Relaxed structures from a DFT study of the reaction N-H* + HfCl4 → N-HfCl3* + HCl (first ligand exchange) on GaN(10-10), with one NH2 on each top Ga and one H on each top N

They can include metastable forms and reference structures, such as a clean host or a free molecule. Learned potentials proposed many of the starting structures, and made any amorphous part.

A slab (Cl4Ga48H36HfN60), relaxed in r2SCAN+rVV10 with the first 72 atoms held:
149
Lattice="10.8451 0 0 -4.9375 9.0948 0 0 0 30" pbc="T T F"
H 2.153 0.94 6
H 4.947 2.454 6.001
H 7.739 3.969 6
H -0.313 5.485 6.001
H 2.476 7.003 6
H 5.271 8.517 6.001
H 4.32 0.944 6.148
H 7.113 2.458 6.148
H -0.94 3.975 6.149
H 1.854 5.49 6.149
H 4.644 7.007 6.148
H -3.407 8.523 6.148
N 1.445 0.383 6.471
N 4.237 1.899 6.471
N 7.03 3.414 6.471
N -1.023 4.93 6.472
N 1.769 6.446 6.472
N 4.561 7.962 6.471
H 8.385 1.216 7.479
H 0.332 2.733 7.479
H 3.125 4.248 7.479
H 5.918 5.764 7.479
H -2.135 7.279 7.479
H 0.656 8.796 7.479
Ga 1.394 0.711 8.309
Ga 4.186 2.227 8.309
Ga 6.979 3.743 8.309
Ga -1.074 5.258 8.309
Ga 1.718 6.775 8.31
Ga 4.51 8.29 8.309
N 8.537 0.934 8.448
N 0.484 2.45 8.448
N 3.276 3.966 8.448
N 6.068 5.481 8.448
N -1.985 6.997 8.448
N 0.807 8.513 8.448
Ga 6.809 0.778 9.312
N 3.084 0.95 9.274
Ga -1.244 2.294 9.312
N 5.876 2.466 9.274
Ga 1.548 3.81 9.312
N 8.668 3.982 9.274
Ga 4.341 5.326 9.312
N 0.615 5.498 9.275
Ga -3.712 6.841 9.312
N 3.407 7.013 9.274
Ga -0.92 8.357 9.312
N 6.199 8.529 9.274
N 7.122 0.198 11.127
Ga 2.79 1.514 11.105
N -0.93 1.714 11.127
Ga 5.582 3.03 11.106
N 1.862 3.23 11.127
Ga 8.374 4.546 11.106
N 4.654 4.745 11.127
Ga 0.321 6.062 11.106
N -3.399 6.261 11.127
Ga 3.113 7.577 11.106
N -0.607 7.777 11.128
Ga 5.905 9.093 11.105
Ga 5.421 0.001 12.048
N 1.697 0.198 12.031
Ga 8.213 1.517 12.047
N 4.489 1.714 12.031
Ga 0.16 3.033 12.048
N 7.282 3.229 12.032
Ga 2.952 4.549 12.048
N -0.771 4.745 12.031
Ga 5.745 6.064 12.048
N 2.021 6.261 12.031
Ga -2.309 7.58 12.048
N 4.813 7.777 12.031
Ga 1.397 0.76 13.864
N 8.518 0.955 13.878
Ga 4.185 2.275 13.864
N 0.466 2.471 13.879
Ga 6.975 3.79 13.863
N 3.256 3.987 13.876
Ga -1.072 5.309 13.863
N 6.048 5.502 13.877
Ga 1.718 6.821 13.864
N -2.004 7.02 13.876
Ga 4.508 8.335 13.864
N 0.788 8.533 13.872
Ga 6.812 0.755 14.794
N 3.094 0.959 14.788
Ga -1.234 2.271 14.79
N 5.887 2.471 14.786
Ga 1.56 3.792 14.801
N 8.681 3.982 14.78
Ga 4.347 5.303 14.806
N 0.627 5.503 14.786
Ga 7.14 6.821 14.796
N 3.418 7.018 14.788
Ga -0.911 8.341 14.799
N 6.21 8.535 14.783
Ga 0 0.001 16.604
N 7.119 0.194 16.62
Ga 2.794 1.537 16.613
N 9.918 1.705 16.64
Ga 5.557 3.048 16.605
N 1.853 3.228 16.632
Ga -2.481 4.576 16.59
N 4.646 4.743 16.628
Ga 0.318 6.093 16.605
N 7.442 6.261 16.625
Ga 3.096 7.582 16.611
N -0.604 7.785 16.618
N 1.719 0.176 17.469
Ga 8.217 1.495 17.525
N 4.515 1.682 17.491
Ga 0.158 3.029 17.542
N 7.296 3.21 17.459
N -0.766 4.734 17.466
N 2.036 6.222 17.489
N 4.824 7.75 17.473
Ga 2.973 4.507 17.625
Ga 5.761 6.026 17.597
Ga -2.286 7.541 17.585
Ga 0.496 9.058 17.611
H 1.524 0.4 18.447
H 4.277 2.079 18.415
H 7.182 3.497 18.432
H -0.949 5.077 18.416
H 1.86 6.62 18.421
H 4.731 8.042 18.447
N 3.382 3.776 19.302
N -1.878 6.999 19.329
N 0.893 8.339 19.3
N 8.328 1.089 19.412
N 0.369 2.714 19.438
N 5.824 5.553 19.399
H 8.154 0.093 19.553
H 1.279 2.291 19.616
H 4.205 4.286 19.642
H 0.156 7.69 19.577
H 6.57 4.964 19.75
H -2.571 6.355 19.698
H 7.491 1.52 19.807
H 0.455 3.648 19.84
H 2.687 3.862 20.035
H 5.762 6.341 20.034
H -1.88 7.773 19.989
H 0.998 8.984 20.076
Cl -4.759 8.849 20.449
Cl 8.589 3.874 20.669
Hf 9.81 1.789 21.047
Cl 8.281 0.799 22.551
Cl 0.547 2.647 22.579

A slab (Cl4Ga48H36HfN60), relaxed in r2SCAN+rVV10 with the first 72 atoms held:
149
Lattice="10.8451 0 0 -4.9375 9.0948 0 0 0 30" pbc="T T F"
H 2.153 0.94 6
H 4.947 2.454 6.001
H 7.739 3.969 6
H -0.313 5.485 6.001
H 2.476 7.003 6
H 5.271 8.517 6.001
H 4.32 0.944 6.148
H 7.113 2.458 6.148
H -0.94 3.975 6.149
H 1.854 5.49 6.149
H 4.644 7.007 6.148
H -3.407 8.523 6.148
N 1.445 0.383 6.471
N 4.237 1.899 6.471
N 7.03 3.414 6.471
N -1.023 4.93 6.472
N 1.769 6.446 6.472
N 4.561 7.962 6.471
H 8.385 1.216 7.479
H 0.332 2.733 7.479
H 3.125 4.248 7.479
H 5.918 5.764 7.479
H -2.135 7.279 7.479
H 0.656 8.796 7.479
Ga 1.394 0.711 8.309
Ga 4.186 2.227 8.309
Ga 6.979 3.743 8.309
Ga -1.074 5.258 8.309
Ga 1.718 6.775 8.31
Ga 4.51 8.29 8.309
N 8.537 0.934 8.448
N 0.484 2.45 8.448
N 3.276 3.966 8.448
N 6.068 5.481 8.448
N -1.985 6.997 8.448
N 0.807 8.513 8.448
Ga 6.809 0.778 9.312
N 3.084 0.95 9.274
Ga -1.244 2.294 9.312
N 5.876 2.466 9.274
Ga 1.548 3.81 9.312
N 8.668 3.982 9.274
Ga 4.341 5.326 9.312
N 0.615 5.498 9.275
Ga -3.712 6.841 9.312
N 3.407 7.013 9.274
Ga -0.92 8.357 9.312
N 6.199 8.529 9.274
N 7.122 0.198 11.127
Ga 2.79 1.514 11.105
N -0.93 1.714 11.127
Ga 5.582 3.03 11.106
N 1.862 3.23 11.127
Ga 8.374 4.546 11.106
N 4.654 4.745 11.127
Ga 0.321 6.062 11.106
N -3.399 6.261 11.127
Ga 3.113 7.577 11.106
N -0.607 7.777 11.128
Ga 5.905 9.093 11.105
Ga 5.421 0.001 12.048
N 1.697 0.198 12.031
Ga 8.213 1.517 12.047
N 4.489 1.714 12.031
Ga 0.16 3.033 12.048
N 7.282 3.229 12.032
Ga 2.952 4.549 12.048
N -0.771 4.745 12.031
Ga 5.745 6.064 12.048
N 2.021 6.261 12.031
Ga -2.309 7.58 12.048
N 4.813 7.777 12.031
Ga 1.393 0.759 13.865
N 8.52 0.957 13.873
Ga 4.182 2.272 13.864
N 0.468 2.473 13.878
Ga 6.98 3.791 13.862
N 3.256 3.987 13.883
Ga -1.074 5.306 13.864
N 6.05 5.504 13.879
Ga 1.715 6.82 13.863
N -2.003 7.018 13.874
Ga 4.51 8.338 13.863
N 0.786 8.533 13.873
Ga 6.816 0.759 14.789
N 3.091 0.957 14.794
Ga -1.234 2.276 14.798
N 5.884 2.473 14.778
Ga 1.555 3.786 14.807
N 8.677 3.988 14.784
Ga 4.352 5.304 14.794
N 0.628 5.499 14.787
Ga -3.7 6.824 14.798
N 3.419 7.013 14.78
Ga -0.914 8.337 14.799
N 6.211 8.534 14.786
Ga -0.009 0.021 16.606
N 7.125 0.205 16.605
Ga 2.779 1.518 16.619
N -0.916 1.722 16.619
Ga 5.584 3.03 16.601
Ga -2.473 4.569 16.606
N 4.665 4.738 16.641
Ga 0.305 6.085 16.606
N -3.4 6.267 16.628
Ga 3.101 7.609 16.593
N -0.614 7.78 16.617
N 1.871 3.229 16.651
N 1.707 0.163 17.501
N 4.507 1.676 17.472
N 7.303 3.202 17.462
N -0.754 4.718 17.477
Ga 5.754 6.058 17.547
N 2.034 6.246 17.472
N 4.819 7.755 17.468
Ga 8.247 1.48 17.578
Ga 0.176 3.007 17.605
Ga 2.971 4.552 17.55
Ga -2.277 7.545 17.613
Ga 0.521 9.05 17.583
H 1.479 0.521 18.436
H 7.111 3.427 18.441
H -0.979 5.084 18.412
H 1.84 6.585 18.422
H 4.57 8.087 18.41
H 4.45 1.963 18.45
N 8.594 0.815 19.279
N -1.87 6.842 19.304
N 0.813 8.394 19.309
N 0.44 2.363 19.355
N 3.2 4.165 19.431
N 6.057 5.744 19.431
H 9.545 0.954 19.599
H 3.185 3.16 19.589
H 7.004 5.385 19.565
H -0.922 7.111 19.572
H 1.784 8.512 19.594
H 1.266 2.696 19.836
H 6.106 6.684 19.826
H 2.353 4.508 19.885
H 7.974 1.112 20.024
H -0.329 2.6 19.975
H 0.27 8.86 20.029
H -2.465 7.094 20.086
Cl 5.826 2.718 20.376
Cl 3.549 6.898 20.865
Hf 4.726 4.815 21.081
Cl 3.219 3.714 22.542
Cl 6.416 5.503 22.576

A slab (Cl4Ga48H36HfN60), relaxed in r2SCAN+rVV10 with the first 72 atoms held:
149
Lattice="10.8451 0 0 -4.9375 9.0948 0 0 0 30" pbc="T T F"
H 2.153 0.94 6
H 4.947 2.454 6.001
H 7.739 3.969 6
H -0.313 5.485 6.001
H 2.476 7.003 6
H 5.271 8.517 6.001
H 4.32 0.944 6.148
H 7.113 2.458 6.148
H -0.94 3.975 6.149
H 1.854 5.49 6.149
H 4.644 7.007 6.148
H -3.407 8.523 6.148
N 1.445 0.383 6.471
N 4.237 1.899 6.471
N 7.03 3.414 6.471
N -1.023 4.93 6.472
N 1.769 6.446 6.472
N 4.561 7.962 6.471
H 8.385 1.216 7.479
H 0.332 2.733 7.479
H 3.125 4.248 7.479
H 5.918 5.764 7.479
H -2.135 7.279 7.479
H 0.656 8.796 7.479
Ga 1.394 0.711 8.309
Ga 4.186 2.227 8.309
Ga 6.979 3.743 8.309
Ga -1.074 5.258 8.309
Ga 1.718 6.775 8.31
Ga 4.51 8.29 8.309
N 8.537 0.934 8.448
N 0.484 2.45 8.448
N 3.276 3.966 8.448
N 6.068 5.481 8.448
N -1.985 6.997 8.448
N 0.807 8.513 8.448
Ga 6.809 0.778 9.312
N 3.084 0.95 9.274
Ga -1.244 2.294 9.312
N 5.876 2.466 9.274
Ga 1.548 3.81 9.312
N 8.668 3.982 9.274
Ga 4.341 5.326 9.312
N 0.615 5.498 9.275
Ga -3.712 6.841 9.312
N 3.407 7.013 9.274
Ga -0.92 8.357 9.312
N 6.199 8.529 9.274
N 7.122 0.198 11.127
Ga 2.79 1.514 11.105
N -0.93 1.714 11.127
Ga 5.582 3.03 11.106
N 1.862 3.23 11.127
Ga 8.374 4.546 11.106
N 4.654 4.745 11.127
Ga 0.321 6.062 11.106
N -3.399 6.261 11.127
Ga 3.113 7.577 11.106
N -0.607 7.777 11.128
Ga 5.905 9.093 11.105
Ga 5.421 0.001 12.048
N 1.697 0.198 12.031
Ga 8.213 1.517 12.047
N 4.489 1.714 12.031
Ga 0.16 3.033 12.048
N 7.282 3.229 12.032
Ga 2.952 4.549 12.048
N -0.771 4.745 12.031
Ga 5.745 6.064 12.048
N 2.021 6.261 12.031
Ga -2.309 7.58 12.048
N 4.813 7.777 12.031
Ga 1.393 0.759 13.865
N 8.521 0.957 13.874
Ga 4.182 2.273 13.864
N 0.467 2.473 13.878
Ga 6.98 3.791 13.863
N 3.256 3.987 13.882
Ga -1.074 5.305 13.864
N 6.05 5.503 13.879
Ga 1.715 6.82 13.863
N -2.003 7.018 13.873
Ga 4.51 8.339 13.863
N 0.786 8.533 13.873
Ga 6.816 0.759 14.789
N 3.091 0.957 14.792
Ga -1.234 2.275 14.801
N 5.884 2.473 14.779
Ga 1.555 3.787 14.806
N 8.678 3.987 14.786
Ga 4.352 5.304 14.793
N 0.627 5.5 14.786
Ga -3.699 6.824 14.797
N 3.42 7.013 14.78
Ga -0.915 8.337 14.798
N 6.21 8.534 14.787
Ga -0.005 0.021 16.608
N 7.124 0.207 16.606
Ga 2.778 1.519 16.618
N -0.916 1.719 16.624
Ga 5.583 3.029 16.602
N 1.871 3.23 16.648
Ga -2.471 4.568 16.608
N 4.664 4.737 16.64
Ga 0.304 6.086 16.605
N -3.399 6.266 16.626
Ga 3.098 7.61 16.592
N -0.615 7.78 16.616
N 1.71 0.161 17.5
N 4.505 1.677 17.471
N 7.302 3.202 17.466
Ga 2.969 4.553 17.549
N -0.751 4.718 17.477
Ga 5.756 6.055 17.542
N 2.034 6.248 17.47
N 4.818 7.754 17.468
Ga 8.247 1.483 17.58
Ga 0.179 3.005 17.607
Ga -2.276 7.546 17.613
Ga 0.518 9.05 17.584
H 1.488 0.542 18.43
H 4.44 1.964 18.449
H 7.11 3.43 18.444
H -0.978 5.081 18.413
H 1.837 6.594 18.418
H 4.573 8.052 18.419
N 8.527 0.847 19.303
N 0.483 2.338 19.341
N -1.871 6.833 19.302
N 0.817 8.383 19.305
N 3.184 4.176 19.434
N 6.062 5.738 19.424
H 9.481 0.786 19.633
H 3.123 3.174 19.604
H 7.008 5.375 19.552
H -0.921 7.096 19.568
H 1.778 8.566 19.594
H 6.119 6.677 19.821
H -0.369 2.352 19.892
H 1.158 2.839 19.903
H 2.353 4.564 19.881
H 7.964 1.24 20.047
H 0.242 8.817 20.02
H -2.462 7.091 20.084
Cl 5.797 2.71 20.386
Cl 3.588 6.929 20.831
Hf 4.724 4.821 21.074
Cl 3.19 3.786 22.554
Cl 6.422 5.498 22.567

A slab (Cl4Ga48H36HfN60), relaxed in r2SCAN+rVV10 with the first 72 atoms held:
149
Lattice="10.8451 0 0 -4.9375 9.0948 0 0 0 30" pbc="T T F"
H 2.153 0.94 6
H 4.947 2.454 6.001
H 7.739 3.969 6
H -0.313 5.485 6.001
H 2.476 7.002 6
H 5.27 8.517 6.001
H 4.32 0.944 6.148
H 7.113 2.458 6.148
H -0.94 3.975 6.149
H 1.854 5.49 6.149
H 4.644 7.007 6.148
H -3.407 8.523 6.148
N 1.445 0.383 6.471
N 4.237 1.899 6.471
N 7.03 3.414 6.471
N -1.023 4.93 6.472
N 1.769 6.446 6.472
N 4.561 7.962 6.471
H 8.385 1.216 7.479
H 0.332 2.733 7.479
H 3.125 4.248 7.479
H 5.918 5.764 7.479
H -2.136 7.279 7.479
H 0.656 8.796 7.479
Ga 1.394 0.711 8.309
Ga 4.186 2.227 8.309
Ga 6.978 3.742 8.309
Ga -1.074 5.258 8.31
Ga 1.718 6.775 8.31
Ga 4.51 8.29 8.309
N 8.537 0.934 8.448
N 0.484 2.45 8.448
N 3.276 3.966 8.448
N 6.068 5.481 8.448
N -1.985 6.997 8.448
N 0.807 8.513 8.448
Ga 6.809 0.778 9.312
N 3.084 0.95 9.274
Ga -1.244 2.294 9.312
N 5.876 2.466 9.274
Ga 1.548 3.81 9.312
N 8.668 3.982 9.274
Ga 4.341 5.326 9.312
N 0.615 5.498 9.275
Ga -3.712 6.842 9.312
N 3.407 7.013 9.274
Ga -0.92 8.357 9.312
N 6.199 8.529 9.274
N 7.122 0.198 11.128
Ga 2.79 1.514 11.105
N -0.93 1.714 11.127
Ga 5.582 3.03 11.106
N 1.862 3.23 11.127
Ga 8.374 4.546 11.106
N 4.654 4.746 11.127
Ga 0.321 6.062 11.106
N -3.399 6.261 11.127
Ga 3.113 7.577 11.106
N -0.607 7.777 11.128
Ga 5.905 9.093 11.105
Ga 5.421 0.001 12.048
N 1.697 0.198 12.031
Ga 8.213 1.517 12.047
N 4.49 1.714 12.031
Ga 0.16 3.033 12.048
N 7.282 3.229 12.032
Ga 2.952 4.549 12.048
N -0.771 4.745 12.031
Ga 5.744 6.064 12.048
N 2.021 6.261 12.031
Ga -2.309 7.58 12.048
N 4.813 7.777 12.031
Ga 1.394 0.759 13.864
N 8.519 0.956 13.882
Ga 4.185 2.274 13.863
N 0.462 2.47 13.878
Ga 6.981 3.791 13.863
N 3.254 3.986 13.874
Ga -1.075 5.305 13.864
N 6.052 5.504 13.873
Ga 1.715 6.821 13.862
N -2.004 7.018 13.874
Ga 4.513 8.34 13.864
N 0.787 8.534 13.879
Ga 6.817 0.755 14.794
N 3.095 0.955 14.787
Ga -1.232 2.273 14.807
N 5.89 2.467 14.78
Ga 1.554 3.789 14.8
N 8.681 3.984 14.787
Ga 4.349 5.307 14.788
N 0.626 5.504 14.785
Ga -3.703 6.823 14.798
N 3.418 7.021 14.779
Ga -0.918 8.335 14.797
N -4.635 8.538 14.793
Ga 0.003 0.012 16.619
N 7.121 0.184 16.641
Ga 2.776 1.531 16.608
N 9.907 1.705 16.65
Ga 5.566 3.061 16.592
N 1.847 3.22 16.623
Ga -2.479 4.574 16.605
N 4.644 4.747 16.605
Ga 0.305 6.076 16.607
N -3.399 6.268 16.616
Ga 3.115 7.577 16.602
N -0.613 7.779 16.627
N 1.724 0.169 17.5
N 4.507 1.698 17.468
N 7.288 3.212 17.47
N -0.757 4.715 17.477
N 2.034 6.23 17.465
N 4.837 7.743 17.472
Ga 0.484 9.083 17.544
Ga 8.199 1.504 17.55
Ga 0.172 3.002 17.607
Ga 2.962 4.501 17.579
Ga 5.764 6.009 17.582
Ga -2.298 7.534 17.612
H 1.533 0.559 18.432
H 4.382 2.074 18.416
H 7.106 3.567 18.418
H -0.938 5.102 18.413
H 1.949 6.514 18.443
H 4.63 7.953 18.451
N 0.568 2.402 19.347
N 3.343 3.893 19.294
N 6.158 5.387 19.301
N -1.924 6.807 19.302
N 8.396 1.115 19.434
N 0.584 8.654 19.427
H 9.264 0.611 19.603
H 2.809 3.099 19.621
H 5.49 4.673 19.588
H -2.659 6.152 19.567
H 0.373 7.663 19.555
H 4.703 0.023 19.824
H -0.212 2.042 19.883
H 8.533 2.021 19.884
H 0.946 3.149 19.922
H 3.359 4.582 20.037
H 6.109 6.1 20.023
H -1.819 7.443 20.085
Cl 3.264 7.219 20.385
Cl 5.881 2.282 20.849
Hf 7.019 0.177 21.078
Cl 8.735 0.887 22.552
Cl 0.59 8.214 22.57

A slab (Ga48H36N60), relaxed in r2SCAN+rVV10 with the first 72 atoms held:
144
Lattice="10.8451 0 0 -4.9375 9.0948 0 0 0 30" pbc="T T F"
H 2.153 0.94 6
H 4.947 2.454 6.001
H 7.739 3.969 6
H -0.313 5.485 6.001
H 2.476 7.002 6
H 5.27 8.517 6.001
H 4.32 0.944 6.148
H 7.113 2.458 6.148
H -0.94 3.975 6.149
H 1.854 5.49 6.149
H 4.644 7.007 6.148
H -3.407 8.523 6.148
N 1.445 0.383 6.471
N 4.237 1.899 6.471
N 7.03 3.414 6.471
N -1.023 4.93 6.472
N 1.769 6.446 6.472
N 4.561 7.962 6.471
H 8.385 1.216 7.479
H 0.332 2.733 7.479
H 3.125 4.248 7.479
H 5.918 5.764 7.479
H -2.136 7.279 7.479
H 0.656 8.796 7.479
Ga 1.394 0.711 8.309
Ga 4.186 2.227 8.309
Ga 6.978 3.742 8.309
Ga -1.074 5.258 8.31
Ga 1.718 6.775 8.31
Ga 4.51 8.29 8.309
N 8.537 0.934 8.448
N 0.484 2.45 8.448
N 3.276 3.966 8.448
N 6.068 5.481 8.448
N -1.985 6.997 8.448
N 0.807 8.513 8.448
Ga 6.809 0.778 9.312
N 3.084 0.95 9.274
Ga -1.244 2.294 9.312
N 5.876 2.466 9.274
Ga 1.548 3.81 9.312
N 8.668 3.982 9.274
Ga 4.341 5.326 9.312
N 0.615 5.498 9.275
Ga -3.712 6.842 9.312
N 3.407 7.013 9.274
Ga -0.92 8.357 9.312
N 6.199 8.529 9.274
N 7.122 0.198 11.128
Ga 2.79 1.514 11.105
N -0.93 1.714 11.127
Ga 5.582 3.03 11.106
N 1.862 3.23 11.127
Ga 8.374 4.546 11.106
N 4.654 4.746 11.127
Ga 0.321 6.062 11.106
N -3.399 6.261 11.127
Ga 3.113 7.577 11.106
N -0.607 7.777 11.128
Ga 5.905 9.093 11.105
Ga 5.421 0.001 12.048
N 1.697 0.198 12.031
Ga 8.213 1.517 12.047
N 4.49 1.714 12.031
Ga 0.16 3.033 12.048
N 7.282 3.229 12.032
Ga 2.952 4.549 12.048
N -0.771 4.745 12.031
Ga 5.744 6.064 12.048
N 2.021 6.261 12.031
Ga -2.309 7.58 12.048
N 4.813 7.777 12.031
Ga 1.395 0.758 13.863
N 8.518 0.956 13.875
Ga 4.185 2.275 13.862
N 0.466 2.471 13.875
Ga 6.977 3.79 13.864
N 3.256 3.987 13.876
Ga -1.076 5.307 13.863
N 6.05 5.503 13.878
Ga 1.716 6.821 13.863
N -2.004 7.02 13.88
Ga 4.509 8.338 13.861
N 0.787 8.534 13.877
Ga 6.817 0.76 14.796
N 3.097 0.955 14.785
Ga -1.235 2.276 14.796
N 5.885 2.471 14.784
Ga 1.557 3.789 14.799
N 8.678 3.988 14.787
Ga 4.349 5.303 14.798
N 0.624 5.502 14.786
Ga 7.142 6.819 14.802
N 3.419 7.017 14.78
Ga -0.91 8.337 14.803
N 6.21 8.531 14.782
Ga -0.012 0.024 16.596
N 7.118 0.198 16.619
Ga 2.786 1.539 16.603
N -0.928 1.722 16.62
Ga 5.573 3.045 16.605
N 1.864 3.235 16.625
Ga 8.37 4.556 16.608
N 4.657 4.745 16.624
Ga 0.31 6.074 16.606
N -3.394 6.257 16.638
Ga 3.099 7.595 16.596
N -0.608 7.775 16.636
N 1.708 0.181 17.463
N 4.509 1.683 17.491
N 7.299 3.191 17.469
N -0.758 4.716 17.493
N 2.035 6.233 17.474
N 4.829 7.743 17.472
Ga 8.243 1.467 17.582
Ga 0.188 2.998 17.593
Ga 2.975 4.519 17.591
Ga 5.767 6.03 17.584
Ga -2.297 7.562 17.583
Ga 0.505 9.058 17.593
H 1.49 0.524 18.406
H 4.288 2.038 18.428
H 7.114 3.454 18.438
H -0.943 5.083 18.432
H 1.879 6.614 18.413
H 4.639 8.105 18.41
N 0.539 2.348 19.324
N 3.311 3.905 19.339
N 0.928 8.424 19.321
N 8.501 1.042 19.379
N 6 5.427 19.36
N -1.99 7.041 19.375
H 1.476 2.607 19.625
H 4.248 4.203 19.615
H 8.013 0.216 19.705
H 9.467 1.017 19.684
H 6.956 5.26 19.651
H 0.279 7.726 19.665
H -2.879 6.856 19.83
H -1.593 7.814 19.902
H 5.923 0.051 20.032
H -0.103 2.675 20.038
H 2.675 4.291 20.03
H 5.575 6.005 20.076

A slab (Cl3Ga48H35HfN60), relaxed in r2SCAN+rVV10 with the first 72 atoms held:
147
Lattice="10.8451 0 0 -4.9375 9.0948 0 0 0 30" pbc="T T F"
H 2.153 0.94 6
H 4.947 2.454 6.001
H 7.739 3.969 6
H -0.313 5.485 6.001
H 2.476 7.003 6
H 5.271 8.517 6.001
H 4.32 0.944 6.148
H 7.113 2.458 6.148
H -0.94 3.975 6.149
H 1.854 5.49 6.149
H 4.644 7.007 6.148
H -3.407 8.523 6.148
N 1.445 0.383 6.471
N 4.237 1.899 6.471
N 7.03 3.414 6.471
N -1.023 4.93 6.472
N 1.769 6.446 6.472
N 4.561 7.962 6.471
H 8.385 1.216 7.479
H 0.332 2.733 7.479
H 3.125 4.248 7.479
H 5.918 5.764 7.479
H -2.135 7.279 7.479
H 0.656 8.796 7.479
Ga 1.394 0.711 8.309
Ga 4.186 2.227 8.309
Ga 6.979 3.743 8.309
Ga -1.074 5.258 8.309
Ga 1.718 6.775 8.31
Ga 4.51 8.29 8.309
N 8.537 0.934 8.448
N 0.484 2.45 8.448
N 3.276 3.966 8.448
N 6.068 5.481 8.448
N -1.985 6.997 8.448
N 0.807 8.513 8.448
Ga 6.809 0.778 9.312
N 3.084 0.95 9.274
Ga -1.244 2.294 9.312
N 5.876 2.466 9.274
Ga 1.548 3.81 9.312
N 8.668 3.982 9.274
Ga 4.341 5.326 9.312
N 0.615 5.498 9.275
Ga -3.712 6.841 9.312
N 3.407 7.013 9.274
Ga -0.92 8.357 9.312
N 6.199 8.529 9.274
N 7.122 0.198 11.127
Ga 2.79 1.514 11.105
N -0.93 1.714 11.127
Ga 5.582 3.03 11.106
N 1.862 3.23 11.127
Ga 8.374 4.546 11.106
N 4.654 4.745 11.127
Ga 0.321 6.062 11.106
N -3.399 6.261 11.127
Ga 3.113 7.577 11.106
N -0.607 7.777 11.128
Ga 5.905 9.093 11.105
Ga 5.421 0.001 12.048
N 1.697 0.198 12.031
Ga 8.213 1.517 12.047
N 4.489 1.714 12.031
Ga 0.16 3.033 12.048
N 7.282 3.229 12.032
Ga 2.952 4.549 12.048
N -0.771 4.745 12.031
Ga 5.745 6.064 12.048
N 2.021 6.261 12.031
Ga -2.309 7.58 12.048
N 4.813 7.777 12.031
Ga 1.395 0.76 13.864
N 8.518 0.955 13.877
Ga 4.187 2.274 13.862
N 0.464 2.471 13.876
Ga 6.978 3.787 13.864
N 3.255 3.985 13.868
Ga -1.073 5.306 13.864
N 6.051 5.502 13.878
Ga 1.716 6.823 13.865
N -2.003 7.02 13.879
Ga 4.508 8.338 13.863
N 0.788 8.535 13.88
Ga 6.821 0.755 14.808
N 3.097 0.955 14.786
Ga 9.61 2.271 14.801
N 5.887 2.467 14.782
Ga 1.556 3.794 14.794
N -2.165 3.987 14.784
Ga 4.341 5.304 14.786
N 0.624 5.507 14.79
Ga -3.702 6.82 14.793
N 3.418 7.02 14.787
Ga -0.909 8.339 14.8
N 6.211 8.53 14.785
Ga 10.828 0.016 16.601
N 7.124 0.198 16.636
Ga 2.783 1.547 16.602
N 9.912 1.707 16.629
Ga 5.571 3.04 16.601
N 1.862 3.239 16.613
Ga 8.373 4.549 16.606
N 4.637 4.733 16.6
Ga 0.319 6.08 16.615
N -3.392 6.259 16.638
Ga 3.099 7.595 16.611
N -0.614 7.777 16.638
N 1.705 0.187 17.468
N 4.502 1.684 17.485
N 7.295 3.199 17.467
N -0.75 4.717 17.477
Ga 5.746 6.004 17.539
N 2.039 6.237 17.488
Ga -2.31 7.581 17.538
N 4.835 7.736 17.475
Ga 8.231 1.49 17.611
Ga 0.185 2.987 17.584
Ga 2.958 4.517 17.593
Ga 0.509 9.063 17.614
H 1.521 0.548 18.412
H 4.347 2.056 18.427
H 7.122 3.555 18.413
H 1.816 6.609 18.422
H -0.936 4.938 18.459
H 4.717 7.999 18.455
N 0.636 2.408 19.31
N 3.354 3.916 19.332
N 5.993 5.352 19.292
N 0.872 8.386 19.328
N 8.318 1.051 19.424
H 5.276 4.639 19.478
N -2.106 7.27 19.469
H 2.716 3.172 19.607
H -1.171 6.905 19.644
H -0.085 1.802 19.692
H 1.713 8.874 19.654
H 9.048 0.437 19.767
H -2.114 8.214 19.855
H 8.317 1.862 20.034
H 0.682 3.181 19.967
H 0.167 8.589 20.028
H 3.276 4.629 20.051
Hf 7.153 6.121 20.649
Cl -1.87 4.478 20.671
Cl 6.217 8.378 20.719
Cl 6.344 5.49 22.758
